Relaxed point defects in ErVO4 (I41/a)

Each is one defect in a periodic cell, named by the atoms that it adds and removes. Nearby atoms may have rearranged, and its site needn't be the most stable one. Unless it was free, the lattice is the bulk crystal's, which may come from another functional.

One interstitial F atom (Er10FO40V10, atomic moments summing to 0.9 μB), loosely relaxed in r2SCAN:
61
Lattice="7.484 2.4947 -5.5294 -2.4947 7.484 -5.5294 7.484 2.4947 5.5294" pbc="T T T"
O 4.264 7.422 -7.799
O 5.709 9.983 -7.804
Er 7.509 6.208 -6.919
V 4.983 8.703 -6.891
O 8.253 9.3 -6.455
O 3.674 9.434 -6.028
O 6.183 7.905 -5.933
O 1.209 7.961 -5.92
O 6.319 5.463 -5.051
O 8.734 6.949 -5.108
O -1.246 6.976 -5.072
O 1.324 5.457 -5.031
O 3.683 6.968 -5.012
F 9.565 9.233 -4.938
O 11.459 10.61 -4.9
Er 2.557 3.696 -4.157
Er 7.492 3.706 -4.179
V 0.028 6.233 -4.176
V 5.018 6.227 -4.183
V 9.999 6.235 -4.16
Er 2.482 8.726 -4.135
Er 7.446 8.725 -4.146
V 10.023 11.191 -4.078
O 5.69 2.611 -3.291
O 4.29 4.97 -3.271
O 9.21 4.959 -3.292
O 0.726 7.53 -3.275
O -0.7 4.981 -3.225
O 5.712 7.491 -3.22
O 10.726 7.503 -3.228
O 9.207 10.207 -2.897
O 1.851 4.932 -2.282
O 6.778 4.965 -2.274
O 11.703 4.955 -2.301
O 8.229 7.537 -2.311
O 13.251 7.512 -2.302
O 6.712 9.931 -2.322
O 3.237 2.6 -2.232
O 3.171 7.488 -2.141
V 2.541 1.223 -1.432
Er 5.036 3.73 -1.389
Er 9.907 3.824 -1.443
V 12.49 6.224 -1.421
V 7.5 6.255 -1.39
Er 5.009 8.728 -1.357
V 2.515 6.158 -1.301
Er 9.982 8.736 -1.345
O 1.236 1.943 -0.538
O 3.897 5.472 -0.51
O 8.795 5.524 -0.497
O 13.756 5.486 -0.524
O 6.248 6.988 -0.461
O 11.25 6.953 -0.466
O 3.802 3.002 0.495
O 8.733 2.985 0.468
O 11.216 4.335 0.467
O 6.247 4.473 0.484
V 7.491 3.727 1.409
Er 5.02 6.237 1.394
O 6.718 2.442 2.291
O 8.262 5.024 2.266

One interstitial F atom (Er28FO112V28, charge -1), relaxed in r2SCAN:
169
Lattice="0 -4.9893 -11.0588 -2.4947 12.4734 -5.5294 12.4734 -2.4947 5.5294" pbc="T T T"
O -0.774 4.972 -14.327
O -1.768 7.507 -13.365
O 1.742 4.947 -13.341
Er -0.018 3.738 -12.465
V 2.465 1.235 -12.445
V 2.489 6.224 -12.439
O 1.18 1.989 -11.561
O -1.238 5.487 -11.559
O 3.662 0.452 -11.49
O 3.773 5.493 -11.535
O 1.212 6.977 -11.544
O 3.768 -2.017 -10.586
O 1.188 -0.505 -10.57
O -1.228 2.999 -10.584
O 3.732 3.003 -10.576
O 6.268 4.35 -10.558
O 1.206 4.487 -10.586
O -1.201 7.987 -10.596
O 9.015 3.234 -10.434
F 7.353 1.65 -10.229
Er 0 -3.753 -9.694
V 7.48 -1.296 -9.654
V 2.5 -1.235 -9.696
Er -0.012 1.245 -9.689
Er 5.061 1.316 -9.707
V 2.474 3.743 -9.668
Er -0.007 6.233 -9.686
Er 5.014 6.211 -9.667
V 7.543 3.706 -9.576
O 3.248 -4.971 -8.765
O 6.724 -2.575 -8.771
O 1.755 -2.517 -8.79
O 3.257 0.028 -8.794
O 1.716 2.462 -8.78
O 3.243 5.027 -8.789
O 8.171 5.11 -8.776
O 1.737 7.446 -8.784
O -1.782 9.994 -8.755
O 8.241 -0.098 -8.677
O 6.615 2.774 -8.39
O 5.729 -4.977 -7.812
O 9.224 -2.559 -7.802
O 4.243 -2.527 -7.819
O 0.747 0.03 -7.817
O 5.735 0.046 -7.822
O 10.717 0.032 -7.826
O -0.758 2.455 -7.813
O 4.193 2.461 -7.819
O 9.188 2.459 -7.828
O 0.748 5.009 -7.825
O -0.75 7.451 -7.82
O 4.223 7.478 -7.845
O 0.742 10.004 -7.824
O 5.687 5.143 -7.73
V 5.032 3.728 -6.95
Er 7.478 -3.765 -6.908
Er 2.494 -3.744 -6.926
V 0.007 -1.245 -6.913
V 4.991 -1.243 -6.929
V 9.955 -1.246 -6.935
Er 2.501 1.246 -6.928
Er 7.454 1.261 -6.869
V 0.002 3.73 -6.922
V 9.963 3.733 -6.934
Er 2.511 6.21 -6.924
Er 7.485 6.261 -6.902
V 0.004 8.721 -6.918
V 4.982 8.735 -6.934
O 11.277 -6.943 -6.061
O 8.708 -5.53 -5.997
O 1.277 -2.002 -6.008
O 6.265 -1.995 -6.028
O 11.23 -1.989 -6.027
O 3.711 -0.512 -6.021
O 8.71 -0.501 -5.991
O 1.275 2.986 -6.018
O 3.729 4.444 -6.031
O 8.693 4.48 -6.031
O 1.287 7.974 -6.028
O 6.261 7.993 -6.038
O -1.246 9.481 -6.003
O 3.715 9.476 -6.018
O 6.187 2.994 -5.891
O 11.252 -4.488 -5.051
O 3.716 -3.005 -5.054
O 8.688 -3.006 -5.057
O 1.263 0.483 -5.055
O 1.277 5.48 -5.059
O -1.263 6.974 -5.06
O 3.693 6.958 -5.084
O -1.184 12.025 -5.095
O 6.268 -4.502 -5.045
O 6.257 0.489 -5.038
O 3.681 1.961 -5.021
O 8.688 1.999 -5.044
O 6.295 5.509 -5.016
O 8.692 6.981 -5.021
O 1.301 10.471 -5.045
V 9.975 -3.736 -4.159
Er 7.479 -1.254 -4.153
V 9.968 1.242 -4.152
Er 2.507 3.743 -4.156
V -0.001 6.229 -4.156
V 4.986 6.246 -4.17
V 9.987 6.22 -4.157
Er 2.491 8.71 -4.161
V 0.015 11.22 -4.156
V 4.988 -3.755 -4.15
Er 2.49 -1.254 -4.148
V -0.002 1.233 -4.146
V 4.982 1.251 -4.136
Er 7.477 3.746 -4.122
Er 7.478 8.726 -4.14
O 5.695 7.581 -3.352
O 5.73 -2.469 -3.257
O 10.718 -2.459 -3.256
O 0.744 2.517 -3.259
O 10.73 2.511 -3.259
O 9.263 4.923 -3.295
O -0.761 4.957 -3.256
O 0.742 7.512 -3.259
O 4.217 9.956 -3.267
O 9.226 -4.992 -3.244
O 4.241 -0.04 -3.249
O 9.227 -0.034 -3.247
O 5.726 2.512 -3.213
O 4.266 4.974 -3.229
O 11.74 -5.01 -2.29
O 8.224 -2.453 -2.294
O 1.745 -0.021 -2.296
O 6.733 -0.041 -2.287
O 3.237 2.526 -2.282
O 8.239 2.497 -2.288
O 1.729 4.951 -2.306
O 3.229 7.494 -2.289
O 6.727 9.951 -2.301
O 6.819 4.921 -2.232
O 8.116 7.498 -2.121
Er 4.986 -1.254 -1.39
Er 9.975 -1.256 -1.386
V 2.494 1.248 -1.382
V 7.479 1.233 -1.383
Er -0.011 3.746 -1.392
Er 9.977 3.736 -1.387
Er 4.986 3.766 -1.368
Er 4.962 8.735 -1.421
Er 9.984 8.727 -1.359
V 7.399 6.209 -1.221
O 5.799 6.847 -0.785
O 11.192 -3.007 -0.489
O 3.788 0.499 -0.502
O 8.756 0.482 -0.48
O 1.216 2.012 -0.497
O 6.208 1.985 -0.488
O 11.204 1.977 -0.484
O 8.875 5.457 -0.54
O 8.763 -2.008 0.479
O 6.214 -0.498 0.468
O 11.194 -0.52 0.481
O 8.758 2.967 0.491
O 6.206 4.443 0.486
Er 9.9 6.227 1.347
V 7.481 -1.255 1.369
Er 4.977 1.235 1.374
Er 9.977 1.235 1.379
O 11.72 -2.541 2.285
O 8.227 0.009 2.287
O 10.717 0.041 3.23
V 9.979 -1.249 4.121

One interstitial F atom (Er28FO112V28, charge +1), loosely relaxed in r2SCAN:
169
Lattice="0 -4.9893 -11.0588 -2.4947 12.4734 -5.5294 12.4734 -2.4947 5.5294" pbc="T T T"
V 0.014 6.249 -15.191
O -0.744 4.975 -14.293
O 1.765 4.964 -13.336
O -1.746 7.523 -13.328
Er 0.007 -1.233 -12.441
Er 0.002 3.756 -12.437
Er 4.969 3.796 -12.433
V 2.496 6.249 -12.434
O 1.236 2.008 -11.555
O 3.773 0.493 -11.544
O -1.232 5.514 -11.515
O 3.776 5.505 -11.532
O 1.219 6.994 -11.536
O 3.764 -2.005 -10.574
O 1.223 -0.492 -10.582
O -1.207 2.986 -10.588
O 3.774 3.001 -10.589
O 1.226 4.498 -10.58
O 6.222 4.479 -10.591
O 8.798 3.038 -10.54
O -1.168 8.043 -10.548
Er -0.007 -3.728 -9.662
Er 5.002 -3.741 -9.67
V 2.49 -1.249 -9.678
V 7.477 -1.238 -9.68
Er 0.008 1.246 -9.682
Er 4.967 1.237 -9.664
V 2.502 3.749 -9.68
V 7.496 3.749 -9.665
Er 0.013 6.234 -9.674
Er 4.999 6.247 -9.675
Er 9.987 1.281 -9.643
O 3.257 -4.955 -8.759
O 1.741 -2.515 -8.767
O 6.756 -2.529 -8.779
O 3.238 0.025 -8.775
O 8.235 0.025 -8.77
O 6.74 2.447 -8.804
O 1.749 2.473 -8.785
O 3.25 5.022 -8.776
O 8.223 5.041 -8.767
O 1.762 7.458 -8.773
O -1.739 10.147 -8.808
O 5.751 -4.966 -7.811
O 4.253 -2.52 -7.815
O 9.24 -2.512 -7.822
O 0.75 0.036 -7.819
O 5.736 0.028 -7.813
O 10.728 0.049 -7.809
O -0.73 2.453 -7.808
O 4.22 2.471 -7.834
O 9.234 2.456 -7.811
O 0.768 5.026 -7.808
O 5.742 5.009 -7.824
O 4.267 7.443 -7.783
O -0.739 7.455 -7.843
O 0.729 10.001 -7.799
V 9.98 -6.206 -6.919
Er 2.505 -3.726 -6.914
Er 7.495 -3.729 -6.906
V 0.006 -1.237 -6.916
V 4.993 -1.247 -6.909
V 9.986 -1.238 -6.917
Er 2.487 1.248 -6.916
Er 7.489 1.227 -6.93
V 0.011 3.74 -6.925
V 4.966 3.743 -6.937
V 9.968 3.747 -6.916
Er 2.499 6.247 -6.914
Er 7.478 6.239 -6.911
V -0.017 8.726 -6.906
V 5.008 8.723 -6.883
O 6.231 2.954 -6.05
O 8.663 4.469 -6.054
O 11.248 -6.953 -6.01
O 8.707 -5.475 -6.004
O 1.27 -1.987 -6.01
O 6.273 -1.986 -6.01
O 11.263 -1.986 -6.018
O 3.721 -0.487 -6.012
O 8.709 -0.504 -6.009
O 1.279 3.002 -6.014
O 3.706 4.495 -6.019
O 1.266 7.984 -6.004
O 6.278 7.983 -5.952
O -1.326 9.467 -6.035
O 3.71 9.464 -6.008
O 3.726 -2.98 -5.05
O 1.279 0.514 -5.054
O 8.719 1.981 -5.052
O 6.244 5.448 -5.065
O -1.307 7.003 -5.072
O 6.275 -4.479 -5.043
O 11.261 -4.472 -5.035
O 8.711 -2.99 -5.04
O 6.275 0.502 -5.038
O 3.698 1.99 -5.048
O 1.287 5.511 -5.044
O 3.783 6.998 -4.999
O 8.7 6.953 -4.96
O 1.269 10.478 -5.044
O -1.256 11.993 -5.032
Er 2.518 -1.215 -4.157
V 4.97 1.223 -4.159
V 0.009 1.282 -4.161
Er 7.372 3.614 -4.218
Er 2.484 3.743 -4.15
V -0.011 6.262 -4.172
V 4.994 -3.737 -4.147
V 9.983 -3.736 -4.135
Er 7.485 -1.258 -4.141
V 9.992 1.224 -4.148
V 5.022 6.205 -4.116
V 10.044 6.316 -4.124
Er 2.489 8.737 -4.137
Er 7.506 8.813 -4.138
O 9.312 4.603 -3.55
O 9.241 -0.049 -3.251
O 0.744 2.559 -3.255
O 4.267 4.928 -3.258
O -0.742 4.993 -3.256
O 0.74 7.524 -3.252
O 4.265 9.906 -3.262
O 9.237 -5.015 -3.234
O 5.736 -2.467 -3.236
O 10.734 -2.462 -3.234
O 4.252 -0.047 -3.241
O 10.777 2.443 -3.205
O 5.698 2.484 -3.226
O 5.939 7.345 -3.093
O 9.244 5.628 -2.519
O 11.723 -5.021 -2.258
O 8.24 -2.483 -2.269
O 1.775 0.012 -2.284
O 6.747 -0.05 -2.267
O 3.233 2.541 -2.271
O 8.219 2.507 -2.296
O 6.769 4.91 -2.329
O 1.764 4.974 -2.291
O 3.295 7.496 -2.309
O 6.707 10.011 -2.309
O 8.194 7.768 -2.173
V 7.306 6.397 -1.617
Er 4.99 -1.257 -1.374
Er 9.987 -1.242 -1.383
V 7.481 1.239 -1.379
V 2.507 1.269 -1.356
Er 4.982 3.711 -1.356
Er 10.018 3.665 -1.405
V 2.51 6.245 -1.39
Er 10.024 8.813 -1.355
O 11.21 -3 -0.464
O 3.788 0.503 -0.474
O 8.775 0.522 -0.482
O 1.212 2.005 -0.471
O 6.212 1.988 -0.47
O 11.218 2 -0.477
O 6.161 6.956 -0.508
F 8.518 5.612 -0.312
O 8.761 3.054 0.44
O 8.762 -1.97 0.468
O 6.214 -0.515 0.494
O 11.191 -0.484 0.477
O 6.18 4.48 0.502
V 7.49 -1.249 1.396
Er 9.978 1.27 1.38
O 11.734 -2.457 2.298
O 8.23 0.042 2.278
O 10.72 0.072 3.25

One interstitial F atom (Er28FO112V28, charge +3), relaxed in r2SCAN:
169
Lattice="0 -4.9893 -11.0588 -2.4947 12.4734 -5.5294 12.4734 -2.4947 5.5294" pbc="T T T"
O -0.718 4.927 -14.318
O -1.727 7.495 -13.37
O 1.757 4.942 -13.349
Er 4.93 3.779 -12.454
V 2.506 6.225 -12.46
Er 0.016 -1.266 -12.422
Er 0.019 3.708 -12.444
O -1.23 5.46 -11.56
O 3.782 0.498 -11.527
O 1.218 1.962 -11.535
O 3.772 5.5 -11.535
O 1.241 6.955 -11.541
O 8.66 2.783 -10.699
O -1.072 7.961 -10.675
O 3.788 -1.984 -10.574
O 1.219 -0.527 -10.57
O -1.199 2.987 -10.569
O 3.756 2.998 -10.561
O 1.214 4.453 -10.583
O 6.202 4.464 -10.586
V -2.209 9.179 -10.197
Er 0.011 -3.769 -9.691
V 2.498 -1.264 -9.67
Er -0.006 1.231 -9.685
Er 4.95 1.237 -9.657
V 2.484 3.728 -9.658
V 7.484 3.696 -9.729
Er -0.004 6.156 -9.741
Er 4.966 6.231 -9.67
V 7.489 -1.246 -9.625
Er 10.048 1.217 -9.615
O -1.666 10.077 -8.876
O 3.262 -4.979 -8.799
O 1.754 -2.539 -8.764
O 3.231 0.022 -8.766
O 8.267 0.027 -8.752
O 6.719 2.46 -8.801
O 8.246 4.944 -8.817
O 3.197 5.034 -8.769
O 6.713 -2.495 -8.735
O 1.729 2.461 -8.749
O 1.547 7.533 -8.673
O -0.914 7.413 -7.905
O 5.739 -4.962 -7.823
O 9.229 -2.552 -7.771
O 4.26 -2.532 -7.827
O 0.754 -0.037 -7.817
O 5.749 0.027 -7.827
O 10.744 0.002 -7.795
O -0.727 2.413 -7.782
O 4.232 2.465 -7.808
O 9.236 2.471 -7.847
O 0.701 5.024 -7.785
O 5.708 5.019 -7.825
O 4.172 7.467 -7.843
O 0.764 10.082 -7.783
Er 2.573 -3.786 -6.971
V -0.089 -1.24 -6.958
Er 7.426 6.221 -6.953
V 0.056 8.763 -6.978
V 9.97 -6.27 -6.863
Er 7.47 -3.752 -6.885
V 5.008 -1.256 -6.931
V 9.981 -1.269 -6.888
Er 2.515 1.233 -6.909
Er 7.496 1.248 -6.92
V 0.064 3.671 -6.904
V 4.988 3.737 -6.912
V 9.982 3.741 -6.933
Er 2.489 6.209 -6.911
V 4.948 8.735 -6.94
O -1.269 9.4 -6.107
O 11.243 -7.068 -5.979
O 8.688 -5.505 -5.992
O 6.268 -1.984 -6.008
O 11.247 -2.021 -5.98
O 3.713 -0.514 -6.038
O 8.718 -0.496 -5.992
O 1.343 2.965 -6.005
O 6.28 3.008 -6.018
O 3.733 4.483 -5.991
O 8.721 4.531 -6.038
O 1.208 7.971 -6.02
O 6.207 7.99 -6.024
O 3.688 9.472 -6.012
O 1.142 -2.139 -5.946
O 11.24 -4.534 -5.055
O 1.256 0.434 -5.087
O 8.704 2.021 -5.074
O 3.685 6.969 -5.051
O 8.66 7.078 -5.144
O 1.264 10.452 -5.073
O -1.299 11.892 -5.06
O 6.19 -4.498 -5.008
O 3.717 -2.974 -5.037
O 8.688 -3.009 -5.037
O 6.279 0.522 -5.045
O 3.729 1.972 -5.033
O 1.287 5.475 -5.031
O 6.302 5.509 -5.038
O -1.282 6.915 -5.035
V 9.973 -3.764 -4.157
Er 7.481 -1.252 -4.156
V 9.971 1.236 -4.182
Er 7.496 3.749 -4.2
V 4.996 6.26 -4.167
Er 7.411 8.779 -4.161
V 0.013 11.205 -4.156
V 4.941 -3.74 -4.097
Er 2.62 -1.128 -4.148
V 0.018 1.199 -4.127
V 5.032 1.288 -4.133
Er 2.528 3.743 -4.124
V 0.007 6.191 -4.118
Er 2.494 8.716 -4.138
O 9.474 5.126 -3.624
O 9.231 -0.019 -3.265
O 0.769 2.49 -3.251
O 5.769 2.587 -3.253
O 0.744 7.495 -3.256
O 5.728 7.541 -3.266
O 4.225 9.953 -3.251
O 9.206 -5.024 -3.244
O 10.726 -2.501 -3.24
O 5.706 -2.448 -3.241
O 4.294 0.013 -3.212
O 10.695 2.483 -3.218
O -0.736 4.927 -3.194
O 4.32 4.985 -3.219
O 10.018 5.297 -2.39
O 11.697 -5.029 -2.322
O 8.2 -2.448 -2.284
O 1.762 -0.012 -2.304
O 6.763 0.002 -2.286
O 3.276 2.545 -2.263
O 8.208 2.596 -2.276
O 1.774 4.946 -2.283
O 3.233 7.507 -2.28
O 8.236 7.461 -2.269
O 6.727 9.949 -2.276
O 6.928 5.037 -2.224
Er 5.036 -1.209 -1.358
Er 9.94 -1.224 -1.403
V 2.517 1.258 -1.388
V 7.481 1.282 -1.388
Er 5.016 3.769 -1.361
V 2.503 6.225 -1.376
Er 9.99 8.759 -1.394
V 7.476 6.331 -1.266
Er 10.016 3.361 -1.186
O 11.129 -2.984 -0.552
O 3.763 0.495 -0.467
O 8.81 0.584 -0.52
O 1.23 1.961 -0.473
O 6.214 2.015 -0.469
O 6.104 7.008 -0.545
O 11.302 1.847 -0.357
F 8.797 5.329 -0.346
O 8.741 -1.948 0.479
O 11.198 -0.589 0.523
O 6.225 -0.476 0.473
O 6.291 4.551 0.463
O 8.769 2.931 0.586
V 7.468 -1.232 1.403
Er 4.997 1.255 1.376
Er 10.008 1.165 1.482
O 11.724 -2.589 2.279
O 8.222 0.036 2.307
O 10.747 -0.034 3.288

One interstitial F atom (Er28FO112V28, charge +2, atomic moments summing to 0.9 μB), relaxed in r2SCAN:
169
Lattice="0 -4.9893 -11.0588 -2.4947 12.4734 -5.5294 12.4734 -2.4947 5.5294" pbc="T T T"
V 0.016 6.245 -15.199
O -0.72 4.975 -14.276
O 1.766 4.958 -13.341
O -1.735 7.536 -13.325
Er 4.935 3.798 -12.457
V 2.511 6.246 -12.457
Er 0.014 -1.249 -12.421
V 2.502 1.252 -12.426
Er 0.019 3.749 -12.419
O 3.775 0.494 -11.522
O 1.218 1.985 -11.53
O -1.262 5.511 -11.52
O 3.775 5.512 -11.531
O 1.24 6.97 -11.545
O 8.668 2.845 -10.664
O 3.806 -1.975 -10.558
O 1.223 -0.509 -10.554
O -1.208 3.002 -10.566
O 3.753 3 -10.571
O 1.222 4.476 -10.565
O 6.198 4.462 -10.587
O -1.026 8.021 -10.544
Er 0.008 -3.734 -9.664
V 2.503 -1.254 -9.662
Er -0.003 1.239 -9.67
Er 4.948 1.244 -9.663
V 2.489 3.73 -9.65
V 7.477 3.712 -9.707
Er 0.037 6.208 -9.674
Er 4.983 6.242 -9.677
Er 10.062 1.257 -9.619
O 3.26 -4.954 -8.778
O 6.743 -2.49 -8.785
O 3.227 0.032 -8.762
O 8.273 0.038 -8.784
O 1.733 2.452 -8.754
O 6.712 2.452 -8.8
O 3.238 5.014 -8.762
O 8.246 4.977 -8.821
O 1.742 7.466 -8.768
O -1.705 10.204 -8.813
O 1.762 -2.518 -8.735
O 9.235 2.45 -7.862
O 5.752 -4.943 -7.819
O 4.271 -2.519 -7.818
O 9.238 -2.517 -7.804
O 0.757 -0.045 -7.765
O 5.739 0.023 -7.833
O 10.752 0.033 -7.788
O -0.725 2.435 -7.787
O 4.211 2.462 -7.826
O 0.757 4.997 -7.79
O 5.731 5.008 -7.833
O -0.714 7.394 -7.775
O 4.238 7.456 -7.815
O 0.752 9.996 -7.805
V 9.965 3.739 -6.955
V 9.983 -6.246 -6.898
Er 2.556 -3.758 -6.92
Er 7.497 -3.734 -6.902
V -0.053 -1.262 -6.875
V 5.001 -1.247 -6.912
V 9.992 -1.248 -6.899
Er 2.492 1.236 -6.894
Er 7.492 1.234 -6.945
V 0.046 3.698 -6.897
V 4.962 3.741 -6.941
Er 2.499 6.239 -6.906
Er 7.439 6.236 -6.942
V 0.017 8.722 -6.902
V 4.979 8.744 -6.925
O 8.632 4.463 -6.137
O 11.248 -7.009 -5.985
O 8.707 -5.499 -6.006
O 6.289 -1.973 -6.019
O 11.258 -1.998 -5.992
O 3.698 -0.507 -6.027
O 8.713 -0.493 -6.009
O 1.311 2.972 -5.982
O 6.224 2.957 -6.045
O 3.719 4.482 -6.004
O 1.278 7.985 -5.99
O 6.24 7.995 -6.008
O -1.3 9.451 -6.04
O 3.711 9.478 -6.007
O 1.111 -2.171 -5.853
O 3.767 -2.961 -5.064
O 1.25 0.448 -5.053
O 8.689 2 -5.072
O 6.277 5.488 -5.059
O 8.664 7.041 -5.058
O 1.267 10.478 -5.055
O 6.276 -4.471 -5.038
O 11.263 -4.494 -5.036
O 8.715 -2.993 -5.047
O 6.262 0.51 -5.047
O 3.704 1.973 -5.023
O 1.292 5.486 -5.025
O -1.261 6.959 -5.016
O 3.701 6.971 -5.043
O -1.294 11.948 -5.027
V 10.19 6.554 -4.417
V 9.978 1.264 -4.17
Er 7.361 3.649 -4.246
V 5.001 6.255 -4.161
Er 7.428 8.792 -4.151
V 5.004 -3.731 -4.133
V 9.986 -3.739 -4.143
Er 2.575 -1.187 -4.132
Er 7.496 -1.243 -4.148
V 0.006 1.238 -4.127
V 4.994 1.246 -4.137
Er 2.515 3.749 -4.121
V 0.024 6.222 -4.109
Er 2.497 8.729 -4.14
O 9.322 4.808 -3.913
O 9.225 -5.018 -3.252
O 9.243 0.002 -3.254
O 5.735 7.534 -3.265
O 4.233 9.971 -3.252
O 10.731 -2.465 -3.235
O 5.748 -2.449 -3.234
O 4.271 -0.021 -3.214
O 0.766 2.516 -3.239
O 5.725 2.533 -3.224
O 10.733 2.514 -3.226
O -0.731 4.951 -3.209
O 4.317 4.973 -3.222
O 0.755 7.517 -3.228
O 9.586 5.475 -2.779
O 11.699 -5.013 -2.276
O 8.231 -2.449 -2.286
O 1.772 0.007 -2.268
O 6.759 0.011 -2.285
O 8.238 2.604 -2.289
O 1.77 4.965 -2.276
O 6.892 5.033 -2.272
O 3.246 7.511 -2.278
O 6.723 9.954 -2.28
O 3.263 2.556 -2.25
O 8.196 7.507 -2.234
Er 5.013 -1.241 -1.371
Er 9.961 -1.22 -1.39
V 2.518 1.273 -1.359
V 7.5 1.297 -1.398
Er 5.003 3.76 -1.353
Er 10.007 8.78 -1.362
Er 10.095 3.573 -1.296
V 7.441 6.314 -1.299
O 6.089 7.005 -0.558
O 11.144 -2.988 -0.498
O 3.785 0.509 -0.463
O 8.783 0.561 -0.501
O 6.236 2.036 -0.47
O 11.255 1.937 -0.426
O 1.236 1.994 -0.445
F 8.854 5.411 -0.412
O 6.329 4.593 0.417
O 8.748 -1.956 0.475
O 6.217 -0.479 0.47
O 11.2 -0.527 0.502
O 8.8 3.003 0.505
V 7.477 -1.22 1.388
Er 10.002 1.227 1.426
Er 5.012 1.257 1.377
V 7.515 3.754 1.386
O 11.704 -2.514 2.31
O 8.234 0.048 2.287
O 10.737 0.021 3.272
